Relaxed structures: YRu2Ga2B

In YRu2Ga2B, every Y atom was replaced by La or Lu. Each began in the structure of YRu2Ga2B, and the atoms and the lattice relaxed within its symmetry.

YRu2Ga2B (P4/mmm), relaxed in LDA (VASP):
{"group": "P4/mmm", "cell": {"a": 4.112, "c": 5.332}, "sites": [["B", "1b", 0, 0, 0.5], ["Ga", "2h", 0.5, 0.5, 0.2266], ["Ru", "2e", 0, 0.5, 0.5], ["Y", "1a", 0, 0, 0]]}

YRu2Ga2B (P4/mmm), relaxed in vdW-DF3-opt1 (Quantum ESPRESSO):
{"group": "P4/mmm", "cell": {"a": 4.144, "c": 5.383}, "sites": [["B", "1b", 0, 0, 0.5], ["Ga", "2h", 0.5, 0.5, 0.2265], ["Ru", "2e", 0, 0.5, 0.5], ["Y", "1a", 0, 0, 0]]}

YRu2Ga2B (P4/mmm), relaxed in MS2 (VASP):
{"group": "P4/mmm", "cell": {"a": 4.145, "c": 5.386}, "sites": [["B", "1b", 0, 0, 0.5], ["Ga", "2h", 0.5, 0.5, 0.2273], ["Ru", "2e", 0, 0.5, 0.5], ["Y", "1a", 0, 0, 0]]}

LaRu2Ga2B (P4/mmm), relaxed in vdW-DF3-opt1 (Quantum ESPRESSO):
{"group": "P4/mmm", "cell": {"a": 4.18, "c": 5.586}, "sites": [["B", "1b", 0, 0, 0.5], ["Ga", "2h", 0.5, 0.5, 0.2339], ["La", "1a", 0, 0, 0], ["Ru", "2e", 0, 0.5, 0.5]]}

LaRu2Ga2B (P4/mmm), relaxed in MS2 (VASP):
{"group": "P4/mmm", "cell": {"a": 4.182, "c": 5.572}, "sites": [["B", "1b", 0, 0, 0.5], ["Ga", "2h", 0.5, 0.5, 0.237], ["La", "1a", 0, 0, 0], ["Ru", "2e", 0, 0.5, 0.5]]}

LuRu2Ga2B (P4/mmm), relaxed in PBEsol (our DFT code):
{"group": "P4/mmm", "cell": {"a": 4.125, "c": 5.307}, "sites": [["B", "1b", 0, 0, 0.5], ["Ga", "2h", 0.5, 0.5, 0.2256], ["Lu", "1a", 0, 0, 0], ["Ru", "2e", 0, 0.5, 0.5]]}

LuRu2Ga2B (P4/mmm), relaxed in LDA (VASP):
{"group": "P4/mmm", "cell": {"a": 4.102, "c": 5.26}, "sites": [["B", "1b", 0, 0, 0.5], ["Ga", "2h", 0.5, 0.5, 0.2249], ["Lu", "1a", 0, 0, 0], ["Ru", "2e", 0, 0.5, 0.5]]}

LuRu2Ga2B (P4/mmm), relaxed in MS2 (VASP):
{"group": "P4/mmm", "cell": {"a": 4.131, "c": 5.313}, "sites": [["B", "1b", 0, 0, 0.5], ["Ga", "2h", 0.5, 0.5, 0.2265], ["Lu", "1a", 0, 0, 0], ["Ru", "2e", 0, 0.5, 0.5]]}
